Relaxed structures: Pm-3m TiIr3(100) on C2/c BiO2(100)

2 cells of TiIr3(100) on 1 of BiO2(100), with [01-1] along [010]; the film is strained by +2.4% and −4.9% in the plane and +1.2% along its normal. The learned potential PET-MAD placed the film on the substrate, for up to three pairs of terminations. DFT then relaxed up to 6 Å on each side of the interface, with the rest of the substrate held and the rest of the film rigid, and the same atoms of each slab alone.

The interface (16 Bi, 18 Ir, 32 O and 6 Ti atoms), relaxed in r2SCAN+rVV10:
72
Lattice="5.1653 0 0 0 5.5623 0 0 0 48" pbc="T T F"
Bi 3.697 1.939 6.768
O 4.634 3.796 7.237
O 0.402 1.126 7.299
O 2.357 3.048 8.264
O 3.01 0.514 8.381
Bi 1.235 1.476 9.143
Bi 3.931 4.289 9.093
O 4.843 2.612 10.028
O 0.382 5.327 9.984
O 3.03 4.745 10.902
O 2.124 1.957 10.956
Bi 3.802 1.066 12.036
Bi 1.363 3.847 12.036
O 2.144 0.163 13.132
O 3.021 2.945 13.132
O 0.334 2.335 14.106
O 4.831 5.116 14.106
Bi 1.291 0.657 14.966
Bi 3.874 3.438 14.966
O 2.917 1.76 15.825
O 2.249 4.541 15.825
O 0.438 1.15 16.799
O 4.727 3.931 16.799
Bi 3.946 0.247 17.895
Bi 1.22 3.028 17.895
O 4.727 2.126 18.991
O 0.438 4.907 18.991
O 2.249 1.516 19.965
O 2.917 4.297 19.965
Bi 3.874 2.619 20.824
Bi 1.291 5.4 20.824
O 4.831 0.941 21.684
O 0.334 3.722 21.684
O 2.144 0.331 22.657
O 3.021 3.112 22.657
Bi 1.363 2.209 23.753
Bi 3.802 4.991 23.753
O 2.817 1.086 25.049
O 2.343 3.869 25.076
O 0.297 1.268 25.875
O 4.851 4.108 26.011
Bi 3.78 2.349 26.566
Bi 1.4 5.139 26.591
O 3.114 1.6 29.114
Bi 1.038 2.05 29.131
O 1.249 4.221 29.308
O 3.997 3.627 30.351
O 4.626 0.374 30.805
Ti 3.438 1.942 30.943
Ti 0.647 4.341 31.037
Ir 0.866 1.657 31.752
Ir 3.313 4.707 31.918
Ir 2.01 3.195 33.515
Ir 1.997 0.384 33.742
Ir 4.585 0.493 33.745
Ir 4.6 3.178 33.652
Ir 0.725 1.843 35.638
Ti 3.299 1.838 35.579
Ti 0.732 4.562 35.561
Ir 3.313 4.573 35.622
Ir 2.021 0.423 37.561
Ir 4.604 0.425 37.561
Ir 2.022 3.207 37.561
Ir 4.603 3.204 37.561
Ir 0.731 1.812 39.522
Ti 3.314 1.819 39.48
Ti 0.731 4.6 39.48
Ir 3.313 4.594 39.522
Ir 2.024 0.423 41.365
Ir 4.608 0.42 41.366
Ir 2.025 3.201 41.366
Ir 4.606 3.204 41.365

The slab of C2/c BiO2(100) alone (16 Bi and 32 O atoms), relaxed in r2SCAN+rVV10:
48
Lattice="5.1653 0 0 0 5.5623 0 0 0 35.84" pbc="T T F"
Bi 3.697 1.939 6.795
O 0.402 1.126 7.326
O 4.634 3.796 7.264
O 2.357 3.048 8.291
O 3.01 0.514 8.408
Bi 3.931 4.289 9.12
Bi 1.235 1.476 9.17
O 0.382 5.327 10.011
O 4.843 2.612 10.055
O 3.03 4.745 10.929
O 2.124 1.957 10.983
Bi 3.802 1.066 12.063
Bi 1.363 3.847 12.063
O 2.144 0.163 13.159
O 3.021 2.945 13.159
O 0.334 2.335 14.133
O 4.831 5.116 14.133
Bi 1.291 0.657 14.993
Bi 3.874 3.438 14.993
O 2.917 1.76 15.852
O 2.249 4.541 15.852
O 0.438 1.15 16.826
O 4.727 3.931 16.826
Bi 3.946 0.247 17.922
Bi 1.22 3.028 17.922
O 4.727 2.126 19.018
O 0.438 4.907 19.018
O 2.249 1.516 19.992
O 2.917 4.297 19.992
Bi 3.874 2.619 20.851
Bi 1.291 5.4 20.851
O 4.831 0.941 21.711
O 0.334 3.722 21.711
O 2.144 0.331 22.685
O 3.021 3.112 22.685
Bi 1.363 2.209 23.78
Bi 3.802 4.991 23.78
O 3.045 1.319 24.85
O 2.145 4.089 24.912
O 0.324 0.652 25.793
O 4.8 3.49 25.808
Bi 3.937 1.795 26.664
Bi 1.231 4.532 26.721
O 2.181 2.77 27.439
O 2.796 0.231 27.539
O 4.787 2.159 28.488
O 0.525 5.039 28.565
Bi 1.467 1.328 29.024

The strained slab of Pm-3m TiIr3(100) alone (18 Ir and 6 Ti atoms), relaxed in r2SCAN+rVV10:
24
Lattice="5.1653 0 0 0 5.5623 0 0 0 23.04" pbc="T T F"
Ir 3.99 0.039 6.713
Ir 1.407 2.821 6.713
Ti 1.407 0.042 6.812
Ti 3.989 2.823 6.812
Ir 0.116 1.431 8.634
Ir 2.698 1.431 8.634
Ir 0.116 4.212 8.634
Ir 2.698 4.212 8.634
Ti 1.407 0.042 10.598
Ir 3.99 0.04 10.581
Ir 1.407 2.821 10.581
Ti 3.99 2.823 10.598
Ir 0.116 1.432 12.525
Ir 2.697 1.43 12.525
Ir 0.115 4.211 12.525
Ir 2.698 4.213 12.525
Ti 1.408 0.044 14.445
Ti 3.991 2.825 14.445
Ir 3.99 0.038 14.487
Ir 1.408 2.819 14.487
Ir 0.119 1.427 16.331
Ir 2.7 1.43 16.33
Ir 0.118 4.211 16.33
Ir 2.702 4.208 16.331

The interface (16 Bi, 18 Ir, 32 O and 6 Ti atoms), relaxed in r2SCAN+rVV10:
72
Lattice="5.1653 0 0 0 5.5623 0 0 0 48" pbc="T T F"
Bi 3.697 1.939 6.623
O 4.634 3.796 7.091
O 0.402 1.126 7.154
O 2.357 3.048 8.118
O 3.01 0.514 8.236
Bi 3.931 4.289 8.947
Bi 1.235 1.476 8.998
O 0.382 5.327 9.838
O 4.843 2.612 9.883
O 2.124 1.957 10.811
O 3.03 4.745 10.756
Bi 3.802 1.066 11.891
Bi 1.363 3.847 11.891
O 2.144 0.163 12.987
O 3.021 2.945 12.987
O 0.334 2.335 13.961
O 4.831 5.116 13.961
Bi 1.291 0.657 14.82
Bi 3.874 3.438 14.82
O 2.917 1.76 15.68
O 2.249 4.541 15.68
O 0.438 1.15 16.654
O 4.727 3.931 16.654
Bi 3.946 0.247 17.75
Bi 1.22 3.028 17.75
O 4.727 2.126 18.845
O 0.438 4.907 18.845
O 2.249 1.516 19.819
O 2.917 4.297 19.819
Bi 3.874 2.619 20.679
Bi 1.291 5.4 20.679
O 4.831 0.941 21.538
O 0.334 3.722 21.538
O 2.144 0.331 22.512
O 3.021 3.112 22.512
Bi 1.363 2.209 23.608
Bi 3.802 4.991 23.608
O 3.112 1.335 24.612
O 2.238 4.09 24.858
O 4.901 3.626 25.515
O 0.63 1 25.782
Bi 4.032 1.956 26.292
Bi 1.372 4.662 26.698
O 3.317 0.329 27.408
O 2.84 2.992 27.627
Bi 2.668 1.491 29.28
O 0.611 1.927 29.643
O 2.047 4.909 30.197
Ir 0.67 2.05 31.633
Ir 0.659 4.819 31.631
Ir 3.316 4.793 31.724
Ir 3.295 2.071 31.838
Ir 1.948 0.666 33.6
Ti 4.576 0.656 33.64
Ti 1.986 3.478 33.608
Ir 4.616 3.451 33.63
Ir 0.703 2.043 35.589
Ir 3.284 2.038 35.557
Ir 0.704 4.834 35.585
Ir 3.283 4.84 35.572
Ir 1.992 0.657 37.536
Ti 4.575 0.661 37.471
Ti 1.992 3.442 37.471
Ir 4.575 3.438 37.536
Ir 0.703 2.046 39.472
Ir 3.287 2.048 39.473
Ir 0.704 4.829 39.473
Ir 3.285 4.827 39.472
Ti 4.577 0.661 41.29
Ti 1.994 3.442 41.29
Ir 1.996 0.655 41.396
Ir 4.579 3.436 41.396

The strained slab of Pm-3m TiIr3(100) alone (18 Ir and 6 Ti atoms), relaxed in r2SCAN+rVV10:
24
Lattice="5.1653 0 0 0 5.5623 0 0 0 23.04" pbc="T T F"
Ir 0.697 2.03 6.699
Ir 3.279 2.03 6.699
Ir 0.697 4.81 6.699
Ir 3.279 4.811 6.699
Ti 4.571 0.639 8.539
Ti 1.988 3.421 8.539
Ir 1.988 0.639 8.571
Ir 4.57 3.42 8.571
Ir 0.696 2.03 10.51
Ir 3.279 2.03 10.51
Ir 0.696 4.811 10.511
Ir 3.279 4.811 10.51
Ti 4.57 0.642 12.406
Ti 1.987 3.423 12.406
Ir 1.987 0.638 12.471
Ir 4.57 3.419 12.471
Ir 0.698 2.027 14.407
Ir 3.282 2.029 14.408
Ir 0.699 4.81 14.408
Ir 3.281 4.808 14.407
Ti 4.572 0.642 16.225
Ti 1.989 3.423 16.225
Ir 1.992 0.636 16.331
Ir 4.574 3.417 16.331
